Relaxed structures from a DFT study of these cases:
- a 2-atom Ag cluster on α-cristobalite SiO2(101) with 4.9 F per nm²
- a single Ag adatom on α-cristobalite SiO2(101) with 4.9 F per nm²
- a 3-atom Ag cluster on α-cristobalite SiO2(101) with 4.9 F per nm²
- a 4-atom Ag cluster on α-cristobalite SiO2(101) with 4.9 F per nm²
- a 5-atom Ag cluster on α-cristobalite SiO2(101) with 4.9 F per nm²
- a 6-atom Ag cluster on α-cristobalite SiO2(101) with 4.9 F per nm²

They can include metastable forms and reference structures, such as a clean host or a free molecule. Learned potentials proposed many of the starting structures, and made any amorphous part.

A slab (Ag6F8H8O56Si32), relaxed in r2SCAN+rVV10 with the first 40 atoms held:
110
Lattice="12.8567 0 0 -2.0524 12.6918 0 0 0 26.7" pbc="T T F"
H 7.08 2.814 2
H 3.353 5.987 2
H -0.375 9.16 2
H 8.755 12.333 2
H 1.73 0.184 2.474
H 10.859 3.357 2.474
H 7.132 6.53 2.474
H 3.405 9.703 2.474
O 5.86 1.102 3.332
O 2.133 4.275 3.332
O 11.262 7.448 3.332
O 7.535 10.621 3.332
Si 6.589 2.542 3.355
Si 2.862 5.715 3.355
Si -0.866 8.888 3.355
Si 8.264 12.061 3.355
Si 2.254 0.294 3.843
O 9.267 0.518 3.774
Si 11.383 3.467 3.843
O 5.539 3.691 3.774
Si 7.656 6.64 3.843
O 1.812 6.864 3.774
Si 3.929 9.813 3.843
O 10.941 10.037 3.774
O 0 2.816 3.898
O 9.129 5.989 3.898
O 5.402 9.162 3.898
O 1.675 12.335 3.898
Si 5.232 0.017 4.345
O 2.383 1.84 4.29
Si 1.505 3.19 4.345
O 11.512 5.013 4.29
Si 10.634 6.363 4.345
O 7.785 8.186 4.29
Si 6.907 9.536 4.345
O 4.058 11.359 4.29
O 7.806 2.578 4.414
O 4.078 5.75 4.414
O 0.351 8.923 4.414
O 9.48 12.096 4.414
Si 9.103 1.719 4.845
Si 1.649 8.064 4.846
Si 10.778 11.238 4.844
O 10.408 2.672 4.867
Si 5.377 4.892 4.851
O 6.681 5.848 4.865
O 2.953 9.019 4.866
O -0.774 12.192 4.866
O 5.28 0.645 5.829
O 1.526 3.823 5.832
O 10.665 6.992 5.836
O 6.925 10.167 5.835
O 8.897 1.12 6.328
O 5.19 4.311 6.343
O 1.439 7.473 6.332
O 10.575 10.642 6.328
Si 4.696 0.366 7.304
O 0.205 2.114 7.302
Si 0.96 3.542 7.315
O 9.36 5.277 7.302
Si 10.105 6.711 7.322
O 5.646 8.435 7.304
Si 6.37 9.88 7.324
O 1.906 11.62 7.292
O 3.635 1.523 7.667
O -0.077 4.706 7.732
O 9.064 7.871 7.741
Si 9.501 1.272 7.821
Si 2.051 7.627 7.821
Si -1.671 10.804 7.816
O 5.322 11.029 7.758
O 10.969 0.604 7.897
O 7.253 3.805 7.935
Si 5.773 4.445 7.851
O 3.519 6.966 7.885
O -0.204 10.138 7.892
O 9.654 2.826 8.23
O 2.197 9.18 8.238
O -1.527 12.359 8.226
Si 12.477 0.994 8.302
Si 8.772 4.167 8.314
O 5.898 5.996 8.29
Si 5.023 7.342 8.316
Si 1.307 10.516 8.299
O 5.896 0.401 8.383
O 2.169 3.566 8.38
O 11.31 6.746 8.397
O 7.587 9.921 8.385
O 8.511 0.5 8.829
Si 3.47 2.699 8.763
O 4.78 3.624 8.813
Si -0.233 5.907 8.798
O 1.063 6.859 8.835
Si 8.902 9.087 8.789
O 10.198 10.036 8.827
Si 5.153 12.255 8.8
F 12.522 1.564 9.766
F 8.89 4.757 9.769
F 5.05 7.992 9.751
F 1.351 11.097 9.759
F 3.224 2.004 10.152
F -0.412 5.32 10.243
F 8.718 8.521 10.244
F 4.948 11.693 10.253
Ag 2.7 5.338 11.51
Ag 6.669 1.845 11.764
Ag 4.638 3.559 11.955
Ag 5.143 6.225 12.078
Ag 7.21 4.414 12.175
Ag 7.643 7.011 12.42

A slab (Ag6F8H8O56Si32), relaxed in r2SCAN+rVV10 with the first 40 atoms held:
110
Lattice="12.8567 0 0 -2.0524 12.6918 0 0 0 26.7" pbc="T T F"
H 7.08 2.814 2
H 3.353 5.987 2
H -0.375 9.16 2
H 8.755 12.333 2
H 1.73 0.184 2.474
H 10.859 3.357 2.474
H 7.132 6.53 2.474
H 3.405 9.703 2.474
O 5.86 1.102 3.332
O 2.133 4.275 3.332
O 11.262 7.448 3.332
O 7.535 10.621 3.332
Si 6.589 2.542 3.355
Si 2.862 5.715 3.355
Si -0.866 8.888 3.355
Si 8.264 12.061 3.355
Si 2.254 0.294 3.843
O 9.267 0.518 3.774
Si 11.383 3.467 3.843
O 5.539 3.691 3.774
Si 7.656 6.64 3.843
O 1.812 6.864 3.774
Si 3.929 9.813 3.843
O 10.941 10.037 3.774
O 0 2.816 3.898
O 9.129 5.989 3.898
O 5.402 9.162 3.898
O 1.675 12.335 3.898
Si 5.232 0.017 4.345
O 2.383 1.84 4.29
Si 1.505 3.19 4.345
O 11.512 5.013 4.29
Si 10.634 6.363 4.345
O 7.785 8.186 4.29
Si 6.907 9.536 4.345
O 4.058 11.359 4.29
O 7.806 2.578 4.414
O 4.078 5.75 4.414
O 0.351 8.923 4.414
O 9.48 12.096 4.414
Si 9.103 1.719 4.846
Si 5.376 4.892 4.845
Si 1.649 8.064 4.843
Si 10.78 11.238 4.849
O 10.407 2.673 4.866
O 6.68 5.847 4.866
O 2.953 9.019 4.867
O -0.773 12.192 4.864
O 5.26 0.641 5.836
O 1.544 3.84 5.825
O 10.658 6.983 5.838
O 6.934 10.16 5.837
O 8.888 1.129 6.329
O 5.176 4.298 6.331
O 1.437 7.463 6.324
O 10.594 10.646 6.338
O 0.209 2.09 7.194
Si 4.687 0.359 7.316
Si 0.951 3.524 7.293
O 9.32 5.286 7.314
Si 10.085 6.711 7.322
O 5.605 8.448 7.299
Si 6.361 9.878 7.317
O 1.894 11.613 7.302
O 3.64 1.514 7.723
O -0.097 4.673 7.723
O 9.056 7.884 7.726
O 5.32 11.043 7.723
Si 9.49 1.285 7.824
Si 5.759 4.449 7.831
Si 2.034 7.604 7.819
Si -1.686 10.816 7.843
O 10.957 0.622 7.886
O 7.225 3.785 7.933
O 3.505 6.947 7.9
O -0.216 10.157 7.96
O 9.635 2.839 8.236
O 5.907 6.004 8.248
O 2.18 9.158 8.235
O -1.549 12.376 8.233
Si 12.471 1.023 8.252
Si 8.74 4.17 8.321
Si 5.013 7.337 8.304
Si 1.31 10.505 8.314
O 5.885 0.389 8.396
O 2.137 3.531 8.388
O 11.293 6.725 8.393
O 7.557 9.9 8.398
O 8.487 0.518 8.822
Si 3.464 2.715 8.79
O 4.749 3.682 8.822
Si -0.254 5.877 8.789
O 1.045 6.826 8.82
Si 8.882 9.077 8.803
O 10.175 10.031 8.832
Si 5.152 12.247 8.784
F 12.552 1.727 9.653
F 8.804 4.743 9.783
F 5.058 7.928 9.761
F 1.441 11.078 9.781
F 3.286 2.118 10.229
F -0.448 5.293 10.232
F 8.684 8.453 10.228
F 4.945 11.64 10.222
Ag 7.482 11.258 11.435
Ag 10.087 11.605 11.72
Ag -0.182 12.145 11.781
Ag 10.383 0.981 12.121
Ag 0.204 1.358 12.564
Ag 11.348 3.39 12.619

A slab (Ag6F8H8O56Si32), relaxed in r2SCAN+rVV10 with the first 40 atoms held:
110
Lattice="12.8567 0 0 -2.0524 12.6918 0 0 0 26.7" pbc="T T F"
H 7.08 2.814 2
H 3.353 5.987 2
H -0.375 9.16 2
H 8.755 12.333 2
H 1.73 0.184 2.474
H 10.859 3.357 2.474
H 7.132 6.53 2.474
H 3.405 9.703 2.474
O 5.86 1.102 3.332
O 2.133 4.275 3.332
O 11.262 7.448 3.332
O 7.535 10.621 3.332
Si 6.589 2.542 3.355
Si 2.862 5.715 3.355
Si -0.866 8.888 3.355
Si 8.264 12.061 3.355
Si 2.254 0.294 3.843
O 9.267 0.518 3.774
Si 11.383 3.467 3.843
O 5.539 3.691 3.774
Si 7.656 6.64 3.843
O 1.812 6.864 3.774
Si 3.929 9.813 3.843
O 10.941 10.037 3.774
O 0 2.816 3.898
O 9.129 5.989 3.898
O 5.402 9.162 3.898
O 1.675 12.335 3.898
Si 5.232 0.017 4.345
O 2.383 1.84 4.29
Si 1.505 3.19 4.345
O 11.512 5.013 4.29
Si 10.634 6.363 4.345
O 7.785 8.186 4.29
Si 6.907 9.536 4.345
O 4.058 11.359 4.29
O 7.806 2.578 4.414
O 4.078 5.75 4.414
O 0.351 8.923 4.414
O 9.48 12.096 4.414
Si 9.103 1.719 4.844
Si 5.376 4.891 4.847
Si 1.649 8.065 4.845
Si 10.778 11.238 4.846
O 10.407 2.674 4.866
O 6.68 5.847 4.866
O 2.954 9.019 4.867
O -0.773 12.19 4.865
O 5.262 0.64 5.837
O 1.552 3.844 5.823
O 10.656 6.978 5.84
O 6.935 10.16 5.837
O 8.894 1.122 6.327
O 5.179 4.296 6.333
O 1.441 7.474 6.331
O 10.576 10.648 6.334
O 0.232 2.078 7.18
Si 4.703 0.347 7.321
Si 0.965 3.517 7.29
O 9.333 5.285 7.337
Si 10.101 6.708 7.331
O 5.654 8.43 7.317
Si 6.382 9.872 7.324
O 1.93 11.593 7.309
O 3.647 1.491 7.735
O -0.09 4.657 7.726
O 9.077 7.883 7.743
O 5.322 11.017 7.736
Si 9.511 1.275 7.813
Si 5.765 4.436 7.833
Si 2.048 7.605 7.824
Si -1.669 10.809 7.822
O 10.982 0.619 7.87
O 7.235 3.775 7.925
O 3.524 6.957 7.88
O -0.203 10.143 7.9
Si 12.496 1.015 8.242
O 9.645 2.827 8.231
O -1.525 12.366 8.228
Si 8.746 4.157 8.325
O 5.911 5.986 8.262
Si 5.029 7.328 8.313
O 2.18 9.152 8.268
Si 1.308 10.501 8.318
O 5.914 0.391 8.388
O 2.152 3.521 8.383
O 11.319 6.722 8.389
O 7.594 9.926 8.388
O 8.524 0.481 8.812
Si 3.472 2.698 8.793
O 4.761 3.659 8.822
Si -0.235 5.864 8.789
O 1.072 6.799 8.819
Si 8.902 9.086 8.806
O 10.207 10.032 8.839
Si 5.165 12.231 8.787
F -0.269 1.724 9.639
F 8.807 4.705 9.8
F 5.054 7.911 9.771
F 1.356 11.095 9.773
F 3.282 2.109 10.235
F -0.432 5.279 10.231
F 8.709 8.493 10.242
F 4.986 11.66 10.236
Ag 9.809 0.063 11.262
Ag 10.172 11.41 11.396
Ag 10.26 2.709 11.927
Ag 1.312 0.549 12.154
Ag 0.091 3.009 12.545
Ag 11.67 0.74 13.025

A slab (Ag6F8H8O56Si32), relaxed in PBEsol with the first 40 atoms held:
110
Lattice="12.8567 0 0 -2.0524 12.6918 0 0 0 26.7" pbc="T T F"
H 7.08 2.814 2
H 3.353 5.987 2
H -0.375 9.16 2
H 8.755 12.333 2
H 1.73 0.184 2.474
H 10.859 3.357 2.474
H 7.132 6.53 2.474
H 3.405 9.703 2.474
O 5.86 1.102 3.332
O 2.133 4.275 3.332
O 11.262 7.448 3.332
O 7.535 10.621 3.332
Si 6.589 2.542 3.355
Si 2.862 5.715 3.355
Si -0.866 8.888 3.355
Si 8.264 12.061 3.355
Si 2.254 0.294 3.843
O 9.267 0.518 3.774
Si 11.383 3.467 3.843
O 5.539 3.691 3.774
Si 7.656 6.64 3.843
O 1.812 6.864 3.774
Si 3.929 9.813 3.843
O 10.941 10.037 3.774
O 0 2.816 3.898
O 9.129 5.989 3.898
O 5.402 9.162 3.898
O 1.675 12.335 3.898
Si 5.232 0.017 4.345
O 2.383 1.84 4.29
Si 1.505 3.19 4.345
O 11.512 5.013 4.29
Si 10.634 6.363 4.345
O 7.785 8.186 4.29
Si 6.907 9.536 4.345
O 4.058 11.359 4.29
O 7.806 2.578 4.414
O 4.078 5.75 4.414
O 0.351 8.923 4.414
O 9.48 12.096 4.414
Si 9.106 1.718 4.857
O 10.414 2.675 4.883
Si 5.379 4.891 4.857
O 6.687 5.848 4.883
Si 1.652 8.064 4.857
O 2.959 9.021 4.883
Si 10.782 11.237 4.862
O -0.768 12.194 4.881
O 5.262 0.636 5.849
O 1.538 3.82 5.843
O 10.673 6.983 5.845
O 6.932 10.158 5.847
O 8.892 1.132 6.351
O 5.175 4.304 6.354
O 1.446 7.472 6.351
O 10.586 10.658 6.363
Si 4.713 0.371 7.35
O 0.242 2.104 7.334
Si 0.981 3.546 7.34
Si 10.111 6.727 7.342
Si 6.385 9.893 7.348
O 9.35 5.296 7.361
O 5.625 8.462 7.362
O 1.909 11.629 7.365
O 9.069 7.904 7.722
Si 9.515 1.292 7.844
O 3.666 1.538 7.758
O -0.072 4.705 7.754
Si 2.056 7.624 7.85
O 5.34 11.062 7.76
O 10.981 0.61 7.903
O 7.253 3.778 7.93
Si 5.787 4.461 7.851
O 3.525 6.945 7.925
Si -1.672 10.809 7.87
O -0.2 10.136 7.95
Si 12.483 1.005 8.349
O 9.678 2.846 8.269
O 5.947 6.014 8.281
O 2.216 9.178 8.278
O -1.518 12.365 8.301
O 5.924 0.425 8.426
O 2.192 3.597 8.417
Si 8.761 4.172 8.359
O 11.321 6.771 8.418
Si 5.029 7.341 8.361
O 7.595 9.943 8.421
Si 1.312 10.513 8.371
Si 3.501 2.744 8.826
Si -0.232 5.908 8.83
Si 8.901 9.081 8.827
Si 5.185 12.266 8.832
O 8.534 0.531 8.88
O 4.802 3.696 8.88
O 1.075 6.855 8.877
O 10.203 10.03 8.887
F 12.494 1.621 9.805
F 8.794 4.719 9.84
F 5.054 7.894 9.84
F 1.377 11.066 9.849
F 8.676 8.423 10.241
F 3.295 2.16 10.28
F -0.442 5.32 10.275
F 4.987 11.683 10.287
Ag 7.565 11.648 12.067
Ag 10.069 12.435 12.327
Ag 1.816 0.398 12.421
Ag 9.359 9.87 12.847
Ag -0.882 10.606 12.982
Ag 11.232 8.137 13.509

A slab (Ag6F8H8O56Si32), relaxed in rev-vdW-DF2 with the first 40 atoms held:
110
Lattice="12.8567 0 0 -2.0524 12.6918 0 0 0 26.7" pbc="T T F"
H 7.08 2.814 2
H 3.353 5.987 2
H -0.375 9.16 2
H 8.755 12.333 2
H 1.73 0.184 2.474
H 10.859 3.357 2.474
H 7.132 6.53 2.474
H 3.405 9.703 2.474
O 5.86 1.102 3.332
O 2.133 4.275 3.332
O 11.262 7.448 3.332
O 7.535 10.621 3.332
Si 6.589 2.542 3.355
Si 2.862 5.715 3.355
Si -0.866 8.888 3.355
Si 8.264 12.061 3.355
Si 2.254 0.294 3.843
O 9.267 0.518 3.774
Si 11.383 3.467 3.843
O 5.539 3.691 3.774
Si 7.656 6.64 3.843
O 1.812 6.864 3.774
Si 3.929 9.813 3.843
O 10.941 10.037 3.774
O 0 2.816 3.898
O 9.129 5.989 3.898
O 5.402 9.162 3.898
O 1.675 12.335 3.898
Si 5.232 0.017 4.345
O 2.383 1.84 4.29
Si 1.505 3.19 4.345
O 11.512 5.013 4.29
Si 10.634 6.363 4.345
O 7.785 8.186 4.29
Si 6.907 9.536 4.345
O 4.058 11.359 4.29
O 7.806 2.578 4.414
O 4.078 5.75 4.414
O 0.351 8.923 4.414
O 9.48 12.096 4.414
Si 9.104 1.715 4.865
O 10.415 2.673 4.892
Si 5.378 4.888 4.864
O 6.688 5.848 4.891
Si 1.649 8.06 4.865
O 2.96 9.02 4.891
Si 10.78 11.233 4.871
O -0.767 12.194 4.89
O 5.259 0.652 5.846
O 1.528 3.827 5.845
O 10.684 6.995 5.842
O 6.929 10.175 5.843
O 8.882 1.115 6.356
O 5.166 4.287 6.356
O 1.433 7.452 6.354
O 10.581 10.643 6.371
Si 4.68 0.377 7.338
O 0.221 2.092 7.32
Si 0.951 3.546 7.337
O 9.339 5.281 7.316
Si 10.086 6.726 7.324
O 5.594 8.459 7.321
Si 6.348 9.9 7.334
O 1.878 11.625 7.324
O 3.625 1.544 7.744
O -0.112 4.705 7.748
O 9.024 7.9 7.675
O 5.295 11.068 7.739
O 10.967 0.582 7.922
Si 9.5 1.272 7.856
O 7.248 3.76 7.937
Si 5.781 4.45 7.855
O 3.513 6.918 7.936
Si 2.044 7.608 7.856
Si -1.686 10.785 7.887
O -0.211 10.11 7.978
O 9.678 2.834 8.268
Si 8.763 4.166 8.342
O 5.952 6.013 8.266
Si 5.024 7.338 8.344
O 2.221 9.171 8.26
O -1.527 12.346 8.317
O 5.88 0.426 8.433
Si 12.475 0.992 8.351
O 2.156 3.601 8.427
O 11.276 6.771 8.429
O 7.552 9.943 8.422
Si 1.312 10.507 8.355
Si 3.472 2.746 8.827
Si -0.27 5.907 8.834
Si 8.856 9.06 8.805
Si 5.142 12.259 8.834
O 8.5 0.521 8.886
O 4.779 3.696 8.88
O 1.045 6.85 8.881
O 10.168 10 8.888
F 12.496 1.626 9.806
F 8.815 4.75 9.815
F 5.068 7.92 9.818
F 1.418 11.089 9.827
F 8.608 8.351 10.198
F 3.277 2.152 10.283
F -0.478 5.302 10.281
F 4.941 11.651 10.281
Ag 7.835 11.479 12.158
Ag 10.348 12.371 12.37
Ag 2.094 0.455 12.474
Ag -1.047 7.919 12.489
Ag 9.789 9.678 12.536
Ag -0.444 10.524 12.54

A slab (Ag6F8H8O56Si32), relaxed in PBEsol with the first 40 atoms held:
110
Lattice="12.8567 0 0 -2.0524 12.6918 0 0 0 26.7" pbc="T T F"
H 7.08 2.814 2
H 3.353 5.987 2
H -0.375 9.16 2
H 8.755 12.333 2
H 1.73 0.184 2.474
H 10.859 3.357 2.474
H 7.132 6.53 2.474
H 3.405 9.703 2.474
O 5.86 1.102 3.332
O 2.133 4.275 3.332
O 11.262 7.448 3.332
O 7.535 10.621 3.332
Si 6.589 2.542 3.355
Si 2.862 5.715 3.355
Si -0.866 8.888 3.355
Si 8.264 12.061 3.355
Si 2.254 0.294 3.843
O 9.267 0.518 3.774
Si 11.383 3.467 3.843
O 5.539 3.691 3.774
Si 7.656 6.64 3.843
O 1.812 6.864 3.774
Si 3.929 9.813 3.843
O 10.941 10.037 3.774
O 0 2.816 3.898
O 9.129 5.989 3.898
O 5.402 9.162 3.898
O 1.675 12.335 3.898
Si 5.232 0.017 4.345
O 2.383 1.84 4.29
Si 1.505 3.19 4.345
O 11.512 5.013 4.29
Si 10.634 6.363 4.345
O 7.785 8.186 4.29
Si 6.907 9.536 4.345
O 4.058 11.359 4.29
O 7.806 2.578 4.414
O 4.078 5.75 4.414
O 0.351 8.923 4.414
O 9.48 12.096 4.414
Si 9.107 1.717 4.861
O 10.413 2.675 4.882
Si 5.379 4.891 4.859
O 6.686 5.849 4.881
Si 1.652 8.064 4.858
O 2.959 9.021 4.882
Si 10.781 11.237 4.859
O -0.767 12.193 4.881
O 5.261 0.643 5.844
O 1.541 3.827 5.839
O 10.662 6.982 5.847
O 6.936 10.159 5.845
O 8.907 1.132 6.36
O 5.177 4.304 6.355
O 1.445 7.478 6.354
O 10.579 10.653 6.358
Si 4.713 0.378 7.345
O 0.237 2.102 7.306
Si 0.98 3.543 7.333
Si 10.113 6.724 7.35
Si 6.389 9.895 7.347
O 9.349 5.296 7.374
O 5.64 8.459 7.365
O 1.925 11.626 7.363
O -0.073 4.703 7.746
O 9.075 7.902 7.747
O 5.339 11.062 7.749
O 3.66 1.537 7.753
O 10.991 0.619 7.932
Si 9.522 1.292 7.858
O 7.25 3.778 7.938
Si 5.783 4.458 7.856
O 3.531 6.951 7.917
Si 2.059 7.624 7.852
O -0.192 10.135 7.925
Si -1.659 10.815 7.853
Si 12.502 1.014 8.35
O 9.67 2.846 8.285
O 5.945 6.012 8.286
O 2.217 9.177 8.289
O -1.503 12.369 8.281
O 5.933 0.441 8.409
O 2.185 3.589 8.414
Si 8.755 4.173 8.374
O 11.33 6.771 8.418
Si 5.034 7.341 8.363
O 7.605 9.955 8.415
Si 1.316 10.514 8.365
Si 3.493 2.737 8.831
Si -0.226 5.901 8.828
Si 8.906 9.093 8.833
Si 5.175 12.261 8.826
O 8.539 0.514 8.887
O 4.792 3.693 8.878
O 1.081 6.847 8.875
O 10.221 10.036 8.887
F 12.576 1.641 9.794
F 5.055 7.898 9.84
F 1.35 11.072 9.842
F 8.786 4.724 9.853
F 3.287 2.145 10.275
F -0.439 5.31 10.272
F 8.699 8.485 10.272
F 4.95 11.671 10.27
Ag 9.873 0.026 11.522
Ag 10.114 11.182 11.535
Ag 10.448 2.421 12.743
Ag -0.75 12.652 12.752
Ag 11.633 0.18 13.475
Ag 0.232 2.374 13.509

A slab (Ag6F8H8O56Si32), relaxed in rev-vdW-DF2 with the first 40 atoms held:
110
Lattice="12.8567 0 0 -2.0524 12.6918 0 0 0 26.7" pbc="T T F"
H 7.08 2.814 2
H 3.353 5.987 2
H -0.375 9.16 2
H 8.755 12.333 2
H 1.73 0.184 2.474
H 10.859 3.357 2.474
H 7.132 6.53 2.474
H 3.405 9.703 2.474
O 5.86 1.102 3.332
O 2.133 4.275 3.332
O 11.262 7.448 3.332
O 7.535 10.621 3.332
Si 6.589 2.542 3.355
Si 2.862 5.715 3.355
Si -0.866 8.888 3.355
Si 8.264 12.061 3.355
Si 2.254 0.294 3.843
O 9.267 0.518 3.774
Si 11.383 3.467 3.843
O 5.539 3.691 3.774
Si 7.656 6.64 3.843
O 1.812 6.864 3.774
Si 3.929 9.813 3.843
O 10.941 10.037 3.774
O 0 2.816 3.898
O 9.129 5.989 3.898
O 5.402 9.162 3.898
O 1.675 12.335 3.898
Si 5.232 0.017 4.345
O 2.383 1.84 4.29
Si 1.505 3.19 4.345
O 11.512 5.013 4.29
Si 10.634 6.363 4.345
O 7.785 8.186 4.29
Si 6.907 9.536 4.345
O 4.058 11.359 4.29
O 7.806 2.578 4.414
O 4.078 5.75 4.414
O 0.351 8.923 4.414
O 9.48 12.096 4.414
Si 9.105 1.715 4.865
O 10.415 2.675 4.892
Si 5.377 4.888 4.865
O 6.688 5.848 4.891
Si 1.65 8.061 4.865
O 2.961 9.02 4.892
Si 10.779 11.234 4.865
O -0.766 12.192 4.891
O 5.26 0.65 5.846
O 1.542 3.837 5.84
O 10.662 6.991 5.847
O 6.936 10.171 5.845
O 8.893 1.112 6.357
O 5.168 4.284 6.357
O 1.434 7.46 6.357
O 10.569 10.633 6.359
Si 4.687 0.366 7.338
O 0.224 2.082 7.265
Si 0.956 3.534 7.324
O 9.342 5.272 7.343
Si 10.091 6.716 7.342
O 5.632 8.436 7.328
Si 6.366 9.887 7.338
O 1.905 11.605 7.33
O 3.621 1.521 7.741
O -0.111 4.685 7.741
O 9.034 7.883 7.739
O 5.295 11.041 7.742
O 10.983 0.576 7.923
Si 9.513 1.26 7.858
O 7.247 3.743 7.94
Si 5.778 4.43 7.861
O 3.527 6.92 7.918
Si 2.053 7.6 7.858
O -0.201 10.098 7.933
Si -1.67 10.786 7.859
Si 12.498 0.992 8.319
O 9.679 2.82 8.279
O 5.95 5.99 8.284
Si 5.036 7.324 8.346
O 2.219 9.158 8.291
O -1.499 12.347 8.276
O 5.894 0.423 8.424
O 2.15 3.574 8.426
Si 8.76 4.149 8.357
O 11.301 6.762 8.426
O 7.572 9.946 8.426
Si 1.312 10.496 8.354
Si 3.465 2.718 8.831
Si -0.254 5.884 8.831
Si 8.876 9.075 8.834
Si 5.145 12.242 8.827
O 8.516 0.488 8.877
O 4.773 3.67 8.877
O 1.065 6.821 8.877
O 10.197 10.013 8.885
F 12.568 1.645 9.759
F 8.803 4.721 9.836
F 5.066 7.911 9.818
F 1.356 11.085 9.825
F 3.268 2.111 10.278
F -0.466 5.283 10.277
F 8.667 8.454 10.272
F 4.935 11.639 10.274
Ag 7.77 12.554 11.677
Ag 10.211 11.183 11.793
Ag 10.3 2.535 12.364
Ag 1.385 0.318 12.553
Ag 0.171 2.814 12.954
Ag 11.722 0.531 13.437
